Relaxed structures from a DFT study of La in place of Zr paired with a vacancy of O at the 180° domain wall on (100) in polar orthorhombic (Pca21) ZrO2

They can include metastable forms and reference structures, such as a clean host or a free molecule. Learned potentials proposed many of the starting structures, and made any amorphous part.

The defect with the wall at one place (LaO127Zr63, charge +1), relaxed in r2SCAN+rVV10:
191
Lattice="5.0826 5.0604 0 -5.0826 5.0604 0 -0.0706 -0.079 42.0612" pbc="T T T"
Zr -4.979 4.965 0.174
Zr 0.104 4.965 0.173
O -2.783 5.821 0.611
O 2.301 5.821 0.611
O -1.237 3.436 1.271
O -1.237 8.496 1.271
O 1.304 3.623 1.376
O 1.304 8.683 1.375
O -0.453 0.783 1.968
O -0.453 5.844 1.967
Zr -2.423 4.924 2.46
Zr 2.661 4.924 2.46
Zr 0.072 2.58 2.787
Zr 0.072 7.64 2.787
O -3.096 6.67 3.263
O 1.987 6.67 3.263
O -1.177 3.958 3.872
O 3.905 3.958 3.872
O -3.723 3.941 4.013
O 1.36 3.941 4.013
O -0.594 1.587 4.558
O -0.594 6.647 4.558
Zr -2.46 2.567 5.074
Zr -2.46 7.627 5.074
Zr 0.08 4.919 5.406
Zr 0.08 9.98 5.406
O -3.147 5.909 5.925
O 1.936 5.909 5.925
O -1.189 3.541 6.477
O -1.189 8.602 6.477
O 1.352 3.544 6.647
O 1.352 8.605 6.647
O -0.616 0.845 7.185
O -0.616 5.905 7.185
Zr -2.467 4.917 7.701
Zr 2.616 4.917 7.701
Zr 0.069 2.563 8.026
Zr 0.069 7.623 8.026
O -3.168 6.625 8.566
O 1.915 6.625 8.566
O -1.199 3.93 9.101
O 3.883 3.93 9.1
O -3.74 3.933 9.278
O 1.343 3.932 9.28
O -0.631 1.565 9.813
O -0.631 6.625 9.813
Zr -2.48 2.551 10.325
Zr -2.48 7.612 10.326
Zr 0.058 9.97 10.65
Zr 0.058 4.91 10.651
O -3.181 5.905 11.203
O 1.901 5.904 11.201
O -1.209 3.537 11.728
O -1.209 8.599 11.726
O 1.332 3.532 11.912
O 1.332 8.591 11.908
O -0.646 0.839 12.443
O -0.646 5.899 12.444
Zr -2.49 4.905 12.951
Zr 2.593 4.908 12.952
Zr 0.046 2.552 13.276
Zr 0.048 7.611 13.273
O -3.198 6.607 13.839
O 1.886 6.612 13.833
O -1.221 3.915 14.361
O 3.862 3.911 14.352
O -3.76 3.927 14.537
O 1.32 3.921 14.545
O -0.658 1.551 15.072
O -0.659 6.607 15.074
Zr -2.503 2.537 15.578
Zr -2.502 7.598 15.573
Zr 0.035 4.899 15.908
Zr 0.037 9.96 15.896
O -3.216 5.906 16.488
O 1.877 5.886 16.462
O -1.229 3.527 16.996
O -1.23 8.595 16.972
O 1.317 3.507 17.182
O 1.309 8.565 17.151
O -0.67 0.839 17.704
O -0.684 5.896 17.709
Zr -2.517 4.89 18.199
Zr 2.581 4.884 18.196
Zr 0.034 2.541 18.54
Zr 0.011 7.611 18.523
O 1.83 6.568 19.097
O -3.244 6.552 19.192
O -1.234 3.913 19.635
O 3.849 3.903 19.588
O -3.783 3.938 19.733
O 1.324 3.908 19.809
O -0.697 1.545 20.333
O -0.67 6.617 20.38
Zr -2.553 2.503 20.77
Zr 2.569 2.558 20.864
Zr 0.052 9.993 21.149
Zr 0.051 4.879 21.171
O 1.795 5.963 21.835
O -3.267 6.084 22.053
O -3.695 3.599 22.208
O -1.286 8.721 22.156
O -1.243 3.36 22.271
O 1.296 3.559 22.475
O -0.777 5.668 22.922
O -0.558 0.757 23.052
Zr -2.445 4.677 23.393
Zr 2.675 4.873 23.541
Zr -0.014 2.561 23.789
La 0.125 7.51 23.773
O 2.256 6.65 24.421
O -1.125 3.912 24.919
O 1.438 3.656 25.035
O -3.624 4.094 25.037
O 3.883 3.988 25.066
O -0.334 1.657 25.694
O -0.538 6.59 25.886
Zr -2.372 2.575 26.201
Zr -2.319 7.721 26.391
Zr 0.234 4.852 26.512
Zr -4.905 4.952 26.487
O -2.878 5.84 26.826
O 2.347 5.74 26.886
O -1.213 3.727 27.617
O 1.322 8.409 27.615
O 1.329 3.37 27.727
O -1.2 8.775 27.728
O 0.286 0.743 28.4
O 0.366 5.769 28.397
Zr -2.649 4.944 28.786
Zr 2.466 4.964 28.867
Zr -0.012 7.617 29.147
Zr -0.049 2.592 29.171
O -2.018 6.716 29.499
O 3.039 6.763 29.537
O -3.852 4.009 30.203
O -1.322 3.969 30.326
O 1.231 4.01 30.253
O 3.769 3.937 30.351
O 0.592 1.642 30.911
O 0.593 6.703 30.919
Zr -2.6 2.623 31.44
Zr 2.484 2.608 31.437
Zr -0.057 4.948 31.768
Zr -0.06 10.008 31.761
O -1.938 5.926 32.222
O 3.147 5.931 32.217
O 1.211 3.558 32.826
O 1.206 8.63 32.814
O -1.333 3.583 32.969
O -1.334 8.643 32.974
O 0.61 0.87 33.518
O 0.614 5.932 33.519
Zr -2.609 4.949 34.058
Zr 2.476 4.946 34.058
Zr -0.065 2.593 34.39
Zr -0.067 7.654 34.389
O -1.932 6.673 34.874
O 3.151 6.673 34.874
O -3.885 3.972 35.434
O 1.199 3.974 35.438
O -1.345 3.97 35.594
O 3.739 3.969 35.596
O 0.606 1.606 36.15
O 0.604 6.668 36.151
Zr -2.615 2.594 36.678
Zr 2.468 2.595 36.681
Zr -0.075 4.944 37.013
Zr -0.075 10.005 37.013
O -1.946 5.922 37.509
O 3.137 5.922 37.509
O 1.189 3.567 38.065
O 1.189 8.628 38.063
O -1.357 3.554 38.2
O -1.356 8.615 38.202
O 0.557 0.839 38.81
O 0.557 5.9 38.81
Zr -2.607 4.931 39.298
Zr 2.476 4.931 39.298
Zr -0.114 2.587 39.626
Zr -0.113 7.647 39.626
O -2.087 6.73 40.103
O 2.996 6.73 40.103
O -3.837 3.888 40.7
O 1.246 3.887 40.7
O -1.296 4.077 40.802
O 3.786 4.077 40.802
O 0.239 1.69 41.462
O 0.24 6.75 41.462
Zr -2.638 2.545 41.911
Zr 2.444 2.545 41.912

The defect with the wall at one place (LaO127Zr63, charge +1), relaxed in r2SCAN+rVV10:
191
Lattice="5.0826 5.0604 0 -5.0826 5.0604 0 -0.0706 -0.079 42.0612" pbc="T T T"
Zr -4.971 4.955 0.173
Zr 0.111 4.955 0.173
O -2.775 5.813 0.611
O 2.307 5.813 0.611
O -1.23 3.429 1.271
O -1.23 8.49 1.271
O 1.31 3.615 1.377
O 1.31 8.675 1.377
O -0.447 0.777 1.968
O -0.447 5.837 1.968
Zr -2.417 4.919 2.46
Zr 2.665 4.919 2.46
Zr 0.077 2.574 2.788
Zr 0.077 7.634 2.788
O -3.091 6.665 3.265
O 1.991 6.665 3.265
O -1.174 3.954 3.874
O 3.909 3.954 3.873
O -3.72 3.937 4.016
O 1.362 3.937 4.016
O -0.592 1.583 4.561
O -0.592 6.644 4.561
Zr -2.458 2.564 5.075
Zr -2.458 7.625 5.075
Zr 0.081 4.916 5.408
Zr 0.081 9.977 5.408
O -3.148 5.909 5.929
O 1.935 5.908 5.928
O -1.189 3.541 6.48
O -1.189 8.602 6.48
O 1.352 3.544 6.653
O 1.352 8.604 6.652
O -0.618 0.846 7.188
O -0.618 5.906 7.188
Zr -2.469 4.919 7.704
Zr 2.614 4.919 7.704
Zr 0.066 2.564 8.03
Zr 0.066 7.624 8.03
O -3.172 6.626 8.572
O 1.911 6.627 8.571
O -1.203 3.932 9.105
O 3.879 3.932 9.104
O -3.744 3.936 9.285
O 1.338 3.935 9.287
O -0.638 1.569 9.818
O -0.637 6.628 9.818
Zr -2.485 2.556 10.33
Zr -2.485 7.616 10.331
Zr 0.052 4.914 10.655
Zr 0.051 9.975 10.655
O -3.192 5.913 11.211
O 1.892 5.911 11.208
O -1.217 3.545 11.734
O -1.217 8.606 11.732
O 1.325 3.538 11.922
O 1.324 8.598 11.917
O -0.656 0.847 12.449
O -0.657 5.908 12.448
Zr -2.499 4.914 12.958
Zr 2.583 4.918 12.959
Zr 0.036 2.56 13.284
Zr 0.037 7.619 13.28
O 1.871 6.619 13.843
O -3.213 6.612 13.853
O -1.232 3.923 14.367
O 3.85 3.921 14.361
O -3.771 3.938 14.548
O 1.309 3.93 14.557
O -0.675 1.558 15.077
O -0.678 6.615 15.077
Zr -2.517 2.549 15.586
Zr -2.514 7.611 15.582
Zr 0.02 4.911 15.916
Zr 0.021 9.972 15.906
O -3.246 5.934 16.519
O 1.853 5.904 16.476
O -1.243 3.539 17.001
O -1.245 8.61 16.984
O 1.304 3.519 17.199
O 1.298 8.58 17.16
O -0.696 0.856 17.71
O -0.714 5.916 17.703
Zr -2.535 4.9 18.209
Zr 2.561 4.907 18.209
Zr -0.011 7.627 18.533
Zr 0.018 2.551 18.551
O 1.79 6.565 19.132
O -3.3 6.513 19.278
O -1.243 3.937 19.627
O 3.829 3.937 19.61
O -3.808 3.933 19.744
O 1.32 3.899 19.816
O -0.726 1.568 20.334
O -0.738 6.637 20.336
Zr -2.558 2.548 20.796
Zr 2.54 2.562 20.904
Zr 0.053 4.931 21.144
Zr 0 10.003 21.144
O 1.741 6.068 21.867
O -3.663 3.739 22.224
O -1.286 8.702 22.158
O -1.22 3.395 22.27
O -3.383 6.284 22.332
O 1.28 3.694 22.459
O -0.827 5.771 22.807
O -0.698 0.78 22.984
Zr -2.379 4.737 23.448
Zr 2.65 4.867 23.567
Zr 0.066 2.498 23.698
La 0.15 7.547 23.755
O 2.113 6.537 24.528
O -1.057 3.86 24.856
O 1.471 3.564 25.042
O 3.913 4.011 25.081
O -3.554 4.077 25.095
O -0.396 1.577 25.595
O -0.837 6.419 25.622
Zr -2.318 2.572 26.191
Zr -2.299 7.691 26.382
Zr -4.914 4.948 26.524
Zr 0.198 4.875 26.485
O -3.102 5.942 27.02
O 2.042 5.864 26.992
O -1.082 3.59 27.544
O -1.083 8.649 27.67
O 1.446 8.573 27.675
O 1.433 3.572 27.767
O -0.461 0.859 28.348
O -0.413 5.892 28.288
Zr -2.384 4.947 28.797
Zr 2.685 4.974 28.865
Zr 0.203 2.598 29.16
Zr 0.212 7.649 29.158
O -2.733 6.796 29.526
O 2.303 6.822 29.53
O -1.207 3.841 30.25
O -3.75 4.177 30.26
O 1.335 4.175 30.307
O -1.207 8.909 30.285
O 0.325 1.738 31.016
O 0.289 6.792 31.018
Zr -2.597 2.61 31.452
Zr 2.496 2.599 31.45
Zr -0.034 4.936 31.776
Zr -0.028 10.004 31.764
O -2.031 5.858 32.178
O 3.061 5.875 32.164
O 1.238 8.582 32.84
O 1.242 3.514 32.854
O -1.304 3.575 32.954
O -1.302 8.642 32.96
O 0.588 0.821 33.544
O 0.594 5.885 33.539
Zr -2.597 4.925 34.056
Zr 2.488 4.923 34.054
Zr -0.049 2.576 34.387
Zr -0.052 7.638 34.386
O -1.935 6.666 34.853
O 3.146 6.666 34.851
O -3.87 3.957 35.443
O 1.214 3.961 35.446
O -1.329 3.951 35.588
O 3.754 3.951 35.59
O 0.611 1.596 36.155
O 0.608 6.656 36.154
Zr -2.605 2.579 36.674
Zr 2.479 2.581 36.676
Zr -0.062 4.927 37.011
Zr -0.062 9.988 37.011
O -1.94 5.904 37.501
O 3.143 5.904 37.501
O 1.202 3.551 38.067
O 1.202 8.612 38.065
O -1.345 3.539 38.197
O -1.345 8.6 38.199
O 0.563 0.823 38.811
O 0.564 5.884 38.81
Zr -2.597 4.918 39.295
Zr 2.486 4.918 39.295
Zr -0.103 2.574 39.624
Zr -0.103 7.635 39.624
O -2.08 6.718 40.101
O 3.002 6.719 40.101
O -3.828 3.877 40.7
O 1.255 3.877 40.701
O -1.288 4.066 40.8
O 3.795 4.066 40.801
O 0.246 1.68 41.463
O 0.246 6.74 41.463
Zr -2.63 2.536 41.91
Zr 2.453 2.536 41.91
